Relaxed surfaces of TaVPt6 (P4/mmm)

Miller indices refer to the conventional cell with roughly a = 3.9 Å, c = 7.9 Å. A slab's termination, or an adsorbate's site, needn't be the most stable one. Unless it was free, the lattice is the bulk crystal's, which may come from another functional.

A (112) slab (36 Pt, 6 Ta and 6 V atoms), relaxed in r2SCAN:
48
Lattice="5.5257 0 0 0 9.7025 0 0 0 26.2571" pbc="T T F"
Pt 0 4.983 7.348
Pt 1.348 2.622 7.45
Pt 4.177 2.622 7.45
Pt 0 0.099 7.455
Pt 1.34 7.439 7.502
Pt 4.186 7.439 7.502
V 2.763 0.115 7.602
Ta 2.763 5.067 7.617
Ta 0 3.439 9.598
Pt 2.763 3.388 9.7
Pt 2.763 8.241 9.732
V 0 8.295 9.671
Pt 1.377 0.996 9.751
Pt 4.149 0.996 9.751
Pt 1.377 5.817 9.762
Pt 4.149 5.817 9.762
Pt 0 1.83 12.008
Ta 2.763 1.829 12.011
Pt 1.378 4.245 11.993
Pt 4.148 4.245 11.993
Pt 0 6.684 12.01
V 2.763 6.683 12.016
Pt 1.38 9.098 11.985
Pt 4.145 9.098 11.985
Ta 0 0.268 14.246
Pt 2.763 0.267 14.249
V 0 5.117 14.241
Pt 2.763 5.116 14.247
Pt 1.383 2.701 14.272
Pt 4.143 2.701 14.272
Pt 1.385 7.554 14.264
Pt 4.141 7.554 14.264
Pt 1.386 1.101 16.506
Pt 4.14 1.101 16.506
Pt 0 3.558 16.525
Pt 1.386 5.983 16.495
Pt 4.14 5.983 16.495
V 2.763 3.504 16.586
Pt 0 8.412 16.557
Ta 2.763 8.361 16.66
Ta 0 6.733 18.64
V 0 1.982 18.655
Pt 2.763 1.998 18.802
Pt 1.423 4.361 18.756
Pt 4.102 4.361 18.756
Pt 1.415 9.178 18.808
Pt 4.111 9.178 18.808
Pt 2.763 6.817 18.909

A (001) slab (24 Pt, 4 Ta and 4 V atoms), relaxed in r2SCAN with the first 12 atoms held:
32
Lattice="5.5257 0 0 0 5.5257 0 0 0 30.8507" pbc="T T F"
Ta 0 0 13.433
Pt 2.763 0 13.433
Pt 0 2.763 13.433
Ta 2.763 2.763 13.433
Pt 1.381 1.381 15.425
Pt 4.144 1.381 15.425
Pt 1.381 4.144 15.425
Pt 4.144 4.144 15.425
Pt 0 0 17.421
V 2.763 0 17.421
V 0 2.763 17.421
Pt 2.763 2.763 17.421
Pt 1.381 4.144 7.925
Pt 4.144 4.144 7.925
Pt 0 0.574 9.132
Pt 2.763 2.189 9.132
V 0 2.9 9.584
V 2.763 5.389 9.584
Pt 1.381 1.381 11.429
Pt 4.144 1.381 11.429
Pt 1.381 4.144 11.408
Pt 4.144 4.144 11.408
Pt 1.381 1.381 19.385
Pt 4.144 1.381 19.385
Pt 1.381 4.144 19.46
Pt 4.144 4.144 19.46
Ta 0 0.178 21.31
Ta 2.763 2.585 21.31
Pt 0 3.229 21.774
Pt 2.763 5.061 21.773
Pt 1.381 1.382 23.165
Pt 4.144 1.382 23.165

A (113) slab (72 Pt, 12 Ta and 12 V atoms), relaxed in r2SCAN:
96
Lattice="5.5257 0 0 0 23.0048 0 0 0 26.3939" pbc="T T F"
Pt 0 2.812 7.574
V 2.763 2.885 7.692
Pt 1.361 5.256 7.962
Pt 4.165 5.256 7.962
Pt 1.389 16.925 7.98
Pt 4.137 16.925 7.98
Pt 0 7.572 8.335
Pt 2.763 19.191 8.275
Ta 2.763 7.574 8.609
Ta 0 19.144 8.607
Pt 1.418 21.501 8.941
Pt 4.108 21.501 8.941
Pt 1.344 9.919 8.969
Pt 4.182 9.919 8.969
Pt 2.763 0.83 9.135
V 0 0.789 9.335
Pt 0 12.218 9.378
V 2.763 12.222 9.526
Pt 1.363 14.624 9.809
Pt 4.163 14.624 9.809
Pt 1.381 3.158 9.92
Pt 4.145 3.158 9.92
Ta 0 5.613 10.244
Ta 2.763 17.057 10.198
Pt 2.763 5.515 10.34
Pt 0 16.952 10.309
Pt 1.387 19.397 10.822
Pt 4.139 19.397 10.822
Pt 1.379 7.889 10.855
Pt 4.147 7.889 10.855
Pt 0 21.785 11.25
V 0 10.329 11.278
Pt 2.763 10.272 11.313
V 2.763 21.804 11.271
Pt 1.387 1.151 11.741
Pt 4.138 1.151 11.741
Pt 1.376 12.679 11.82
Pt 4.149 12.679 11.82
Ta 0 15.033 12.208
Pt 2.763 15.056 12.161
Ta 2.763 3.532 12.288
Pt 0 3.558 12.266
Pt 1.385 17.418 12.711
Pt 4.14 17.418 12.711
Pt 1.379 5.918 12.751
Pt 4.147 5.918 12.751
Pt 0 8.303 13.211
V 2.763 8.299 13.224
V 0 19.793 13.171
Pt 2.763 19.789 13.183
Pt 1.384 22.173 13.644
Pt 4.142 22.173 13.644
Pt 1.377 10.674 13.684
Pt 4.148 10.674 13.684
Pt 2.763 1.529 14.128
Ta 0 1.555 14.106
Pt 0 13.036 14.233
Ta 2.763 13.059 14.187
Pt 1.387 15.412 14.575
Pt 4.139 15.412 14.575
Pt 1.375 3.936 14.654
Pt 4.15 3.936 14.654
V 0 6.288 15.123
Pt 2.763 6.307 15.145
Pt 0 17.82 15.082
V 2.763 17.763 15.116
Pt 1.384 20.203 15.54
Pt 4.141 20.203 15.54
Pt 1.376 8.695 15.572
Pt 4.149 8.695 15.572
Pt 2.763 11.14 16.086
Pt 0 22.577 16.055
Ta 0 11.035 16.197
Ta 2.763 22.479 16.15
Pt 1.382 1.928 16.474
Pt 4.144 1.928 16.474
Pt 1.4 13.467 16.586
Pt 4.126 13.467 16.586
V 0 15.87 16.869
Pt 2.763 15.874 17.017
V 2.763 4.297 17.061
Pt 0 4.258 17.258
Pt 1.419 18.173 17.426
Pt 4.107 18.173 17.426
Pt 1.345 6.591 17.453
Pt 4.181 6.591 17.453
Ta 2.763 8.947 17.788
Ta 0 20.517 17.786
Pt 0 8.9 18.119
Pt 2.763 20.521 18.061
Pt 1.374 11.166 18.415
Pt 4.152 11.166 18.415
Pt 1.402 22.836 18.432
Pt 4.123 22.836 18.432
V 0 2.204 18.702
Pt 2.763 2.276 18.82

A (111) slab (48 Pt, 8 Ta and 8 V atoms), relaxed in r2SCAN:
64
Lattice="5.5257 0 0 0 16.8807 0 0 0 25.3425" pbc="T T F"
Pt 2.763 2.735 7.59
V 0 2.742 7.717
Pt 1.415 0.51 8.181
Pt 4.111 0.51 8.181
Pt 1.38 8.88 8.229
Pt 4.145 8.88 8.229
Pt 0 6.605 8.627
Pt 2.763 15.034 8.644
Ta 2.763 6.713 8.927
Ta 0 15.169 8.899
Pt 1.39 4.365 9.311
Pt 4.136 4.365 9.311
Pt 1.392 12.824 9.358
Pt 4.134 12.824 9.358
Pt 2.763 10.493 9.887
V 2.763 1.99 10.04
Pt 0 1.931 10.128
V 0 10.44 10.121
Pt 1.385 8.091 10.792
Pt 4.14 8.091 10.792
Pt 1.384 16.454 10.773
Pt 4.142 16.454 10.773
Ta 0 5.728 11.23
Ta 2.763 14.135 11.224
Pt 2.763 5.714 11.385
Pt 0 14.117 11.397
Pt 1.389 3.41 12
Pt 4.137 3.41 12
Pt 1.387 11.806 11.984
Pt 4.139 11.806 11.984
Pt 2.763 1.063 12.631
V 2.763 9.517 12.64
V 0 1.033 12.703
Pt 0 9.488 12.712
Pt 1.374 7.14 13.342
Pt 4.152 7.14 13.342
Pt 1.376 15.625 13.359
Pt 4.15 15.625 13.359
Pt 2.763 13.313 13.945
Pt 0 4.837 13.958
Ta 2.763 4.822 14.113
Ta 0 13.296 14.119
Pt 1.377 2.46 14.55
Pt 4.148 2.46 14.55
Pt 1.379 10.977 14.57
Pt 4.147 10.977 14.57
V 2.763 0.11 15.222
Pt 2.763 8.619 15.214
V 0 8.56 15.303
Pt 0 0.057 15.456
Pt 1.373 6.185 16.032
Pt 4.153 6.185 16.032
Pt 1.371 14.606 15.985
Pt 4.154 14.606 15.985
Ta 0 3.837 16.415
Ta 2.763 12.261 16.443
Pt 2.763 3.945 16.715
Pt 0 12.396 16.698
Pt 1.383 1.67 17.114
Pt 4.143 1.67 17.114
Pt 1.348 10.04 17.162
Pt 4.177 10.04 17.162
V 2.763 7.808 17.625
Pt 0 7.815 17.752
